Relaxed point defects in ScLu3S6 (R3)

Each is one defect in a periodic cell, named by the atoms that it adds and removes. Nearby atoms may have rearranged, and its site needn't be the most stable one. Unless it was free, the lattice is the bulk crystal's, which may come from another functional.

Mg in place of one Lu atom (Lu14MgS30Sc5, charge +1), relaxed in r2SCAN:
50
Lattice="0 -7.6804 -6.0124 9.9772 -5.7603 0 -3.3257 -9.6005 6.0124" pbc="T T T"
Lu 6.582 -11.48 -5.467
S 1.029 -9.356 -4.372
S 7.911 -13.434 -4.232
S 4.301 -11.686 -4.242
Lu 3.295 -9.563 -3.051
Lu 6.679 -15.419 -3.02
Lu 9.941 -9.637 -3.038
Lu 6.632 -7.603 -2.503
Lu 3.369 -13.445 -2.413
Lu 0.025 -7.673 -2.443
S 2.052 -15.459 -1.277
S -0.832 -13.468 -1.32
S 5.351 -9.568 -1.266
S 5.535 -5.544 -1.262
S 2.057 -3.9 -1.276
S 5.572 -17.133 -1.223
S 5.77 -13.55 -1.162
S 8.878 -11.386 -1.212
S 2.289 -11.322 -1.243
S -1.257 -9.639 -1.214
S 2.356 -7.792 -1.209
S 8.95 -7.808 -1.24
Sc 6.572 -11.331 -0.144
Sc 3.274 -17.267 0.003
Sc 0.054 -11.486 -0.015
Sc 3.319 -5.749 0.032
Sc 9.779 -5.772 0.067
Lu -0.016 -15.245 0.428
Lu 0.036 -3.859 0.517
Lu 6.656 -15.463 0.55
Lu 3.308 -9.616 0.585
S 4.309 -18.978 1.723
S 1.252 -17.254 1.656
S -2.344 -15.558 1.687
S 4.301 -15.497 1.708
S 1.045 -13.234 1.704
S -1.999 -11.665 1.66
S 4.806 -11.612 1.712
S 4.379 -7.489 1.75
S 1.375 -5.733 1.74
S 7.685 -9.927 1.752
S 1 -9.762 1.751
S -2.077 -8.181 2.634
Mg 0.359 -7.598 2.89
Lu 3.337 -13.404 2.994
Lu -0.009 -11.53 3.468
Lu 6.729 -11.551 3.681
S -1.466 -9.257 4.351
S 5.318 -13.475 4.833
S 2.305 -11.596 4.759

Mg in place of one Lu atom (Lu14MgS30Sc5, charge +3), loosely relaxed in r2SCAN:
50
Lattice="0 -7.6804 -6.0124 9.9772 -5.7603 0 -3.3257 -9.6005 6.0124" pbc="T T T"
Lu 6.571 -11.491 -5.403
S 0.98 -9.176 -4.308
S 4.241 -11.709 -4.249
S 8.021 -13.29 -4.114
Lu 6.606 -15.356 -3.06
Lu 3.247 -9.621 -3.005
Lu 9.875 -9.375 -2.84
Lu 6.468 -7.708 -2.508
Lu 3.324 -13.443 -2.386
Lu -0.1 -7.854 -2.192
S 2.063 -15.545 -1.359
S 5.583 -17.106 -1.264
S 5.716 -13.541 -1.263
S 5.335 -9.721 -1.263
S 2.336 -7.75 -1.255
S 2.106 -11.355 -1.234
S 8.971 -11.319 -1.232
S -1.335 -9.855 -1.206
S 5.538 -5.585 -1.212
S 2.007 -3.897 -1.217
S -1.19 -13.789 -1.063
S 8.782 -7.81 -1.131
Sc 3.404 -17.372 -0.05
S -1.296 -15.574 0.049
Sc 6.681 -11.515 -0.036
Sc 3.319 -5.76 0.047
Sc 9.674 -5.827 0.003
Sc 0.028 -11.468 0.203
Lu 6.561 -15.331 0.547
Lu 3.33 -9.596 0.52
Lu 0.018 -3.811 0.644
Mg 1.152 -15.303 0.845
S 1.307 -17.521 1.614
S 4.607 -11.608 1.648
S 4.425 -19 1.72
S 4.125 -15.521 1.666
S 7.677 -13.23 1.68
S 4.32 -7.477 1.728
S 0.977 -13.2 1.845
S 1.008 -9.795 1.798
S 7.652 -9.803 1.783
S 1.306 -5.744 1.789
S -2.022 -11.383 1.942
Lu 0.024 -7.656 2.909
Lu 3.335 -13.441 3.046
Lu 6.497 -11.524 3.455
Lu 0.056 -11.571 3.683
S -1.467 -9.369 4.565
S 5.339 -13.465 4.842
S 2.383 -11.643 4.791

Mg in place of one Lu atom (Lu14MgS30Sc5, charge +2, atomic moments summing to 0.7 μB), loosely relaxed in r2SCAN:
50
Lattice="0 -7.6804 -6.0124 9.9772 -5.7603 0 -3.3257 -9.6005 6.0124" pbc="T T T"
Lu 6.577 -11.468 -5.424
S 4.243 -11.684 -4.265
S 0.939 -9.282 -4.265
S 7.999 -13.285 -4.108
Lu 6.597 -15.354 -3.027
Lu 3.272 -9.583 -3.022
Lu 9.857 -9.397 -2.851
Lu 6.48 -7.675 -2.478
Lu 3.327 -13.419 -2.409
Lu -0.097 -7.846 -2.208
S 2.101 -15.538 -1.351
S 5.325 -9.697 -1.253
S 2.338 -7.733 -1.269
S 2.008 -3.911 -1.251
S 5.575 -17.091 -1.237
S -0.987 -13.587 -1.19
S 5.69 -13.533 -1.228
S 2.158 -11.327 -1.245
S 8.943 -11.339 -1.234
S -1.335 -9.8 -1.204
S 5.548 -5.55 -1.216
S 8.78 -7.854 -1.132
Sc 3.383 -17.319 0.011
Sc 6.646 -11.495 0.014
Sc 9.643 -5.867 0.025
Sc 3.329 -5.748 0.03
Sc -0.002 -11.549 0.089
S -1.47 -16.047 0.243
Lu 3.296 -9.596 0.542
Lu 6.606 -15.337 0.57
Mg 0.824 -15.231 0.649
Lu 0.009 -3.853 0.629
S 4.38 -19 1.748
S 1.318 -17.386 1.661
S 4.256 -15.537 1.748
S 7.684 -13.218 1.713
S 4.655 -11.523 1.73
S 4.336 -7.457 1.713
S 1.07 -13.198 1.792
S 0.95 -9.781 1.759
S 7.634 -9.764 1.755
S 1.326 -5.773 1.753
S -2.014 -11.487 1.862
Lu 3.391 -13.418 3.033
Lu 0.023 -7.631 2.965
Lu 0.076 -11.594 3.599
Lu 6.648 -11.502 3.561
S -1.509 -9.474 4.525
S 2.378 -11.61 4.795
S 5.356 -13.456 4.861

Mg in place of one Lu atom (Lu29MgS60Sc10, charge -1), relaxed in r2SCAN:
100
Lattice="-3.3257 -1.9201 12.0248 13.3029 0 0 -3.3257 13.4407 6.0124" pbc="T T T"
Sc 6.63 0.01 0.005
S 4.638 -0.013 1.723
S 11.296 -0.024 1.721
S 7.631 1.747 1.73
S 0.996 1.752 1.722
Lu 0.01 3.838 2.983
Lu 6.644 3.835 2.985
Lu 3.337 5.757 3.549
Lu 0.001 0.013 3.553
Lu 6.64 0.004 3.559
Lu 9.979 5.757 3.56
S 2.36 -0.106 4.755
S 9.006 -0.096 4.769
S -1.093 2.102 4.754
S 5.554 2.094 4.769
S 2.063 3.776 4.769
S 8.711 3.766 4.765
S -0.966 5.655 4.764
S 5.69 5.659 4.768
S 2.241 7.848 4.767
S 8.886 7.853 4.765
S -1.258 9.544 4.759
S 5.389 9.529 4.763
Sc 3.296 1.911 6.049
Sc -0.004 7.679 6.016
Sc 6.653 7.679 6.03
Sc 9.996 1.905 6.051
Lu 6.655 3.827 6.542
Lu 3.331 9.608 6.536
Lu 9.986 9.609 6.533
Lu 0.017 3.815 6.557
S -2.254 0.209 7.732
S 4.352 0.193 7.732
S 1.301 1.854 7.731
S -2.339 3.68 7.733
S 4.309 3.656 7.748
S 1.027 5.962 7.737
S 7.671 5.959 7.742
S -2.002 7.656 7.734
S 4.649 7.66 7.739
S 0.984 9.428 7.731
S 7.634 9.432 7.736
S -2.303 11.722 7.739
S 4.341 11.72 7.742
S 7.986 1.9 7.751
Mg 0.003 -0.003 8.947
Lu 6.648 0.01 8.999
Lu 3.331 5.75 8.996
Lu 9.977 5.753 9.002
Lu 0.004 11.524 8.996
Lu 6.646 11.527 9.001
Lu 3.263 1.881 9.565
Lu 10.045 1.892 9.568
Lu 0.007 7.688 9.569
Lu 6.655 7.692 9.576
S -1.145 -1.705 10.73
S 2.051 -0.136 10.73
S -0.907 1.849 10.735
S 8.705 -0.06 10.78
S 5.665 1.818 10.776
S 2.246 4.016 10.779
S 8.897 4.004 10.778
S -1.263 5.703 10.78
S 5.392 5.694 10.782
S 2.369 7.582 10.773
S 9.015 7.588 10.772
S -1.093 9.773 10.778
S 5.563 9.78 10.782
S 2.056 11.449 10.78
S 8.707 11.457 10.768
Sc -3.31 -1.907 12.027
Sc 0 3.824 12.029
Sc 6.657 3.829 12.029
Sc 3.329 9.609 12.038
Sc -3.322 9.631 12.06
Lu 0.001 0.002 12.441
Lu 6.648 0.003 12.547
Lu -3.324 5.777 12.547
Lu 3.328 5.761 12.553
Lu -0.031 11.523 12.568
Lu 6.672 11.559 12.571
S 1.016 2.108 13.748
S 7.675 2.12 13.75
S 4.649 3.813 13.75
S 7.634 5.585 13.746
S 1.322 9.573 13.745
S 7.963 9.576 13.744
S -2.371 11.388 13.743
S -2.003 3.829 13.753
S 0.986 5.593 13.754
S -2.313 7.892 13.761
S 4.349 7.883 13.752
S 4.309 11.354 13.752
Lu -0.01 7.682 15.008
Lu 6.66 7.679 15.008
Lu 3.326 9.61 15.582
Lu -3.329 9.68 15.576
S -0.971 9.49 16.79
S 5.682 9.496 16.786
S 2.234 11.692 16.791
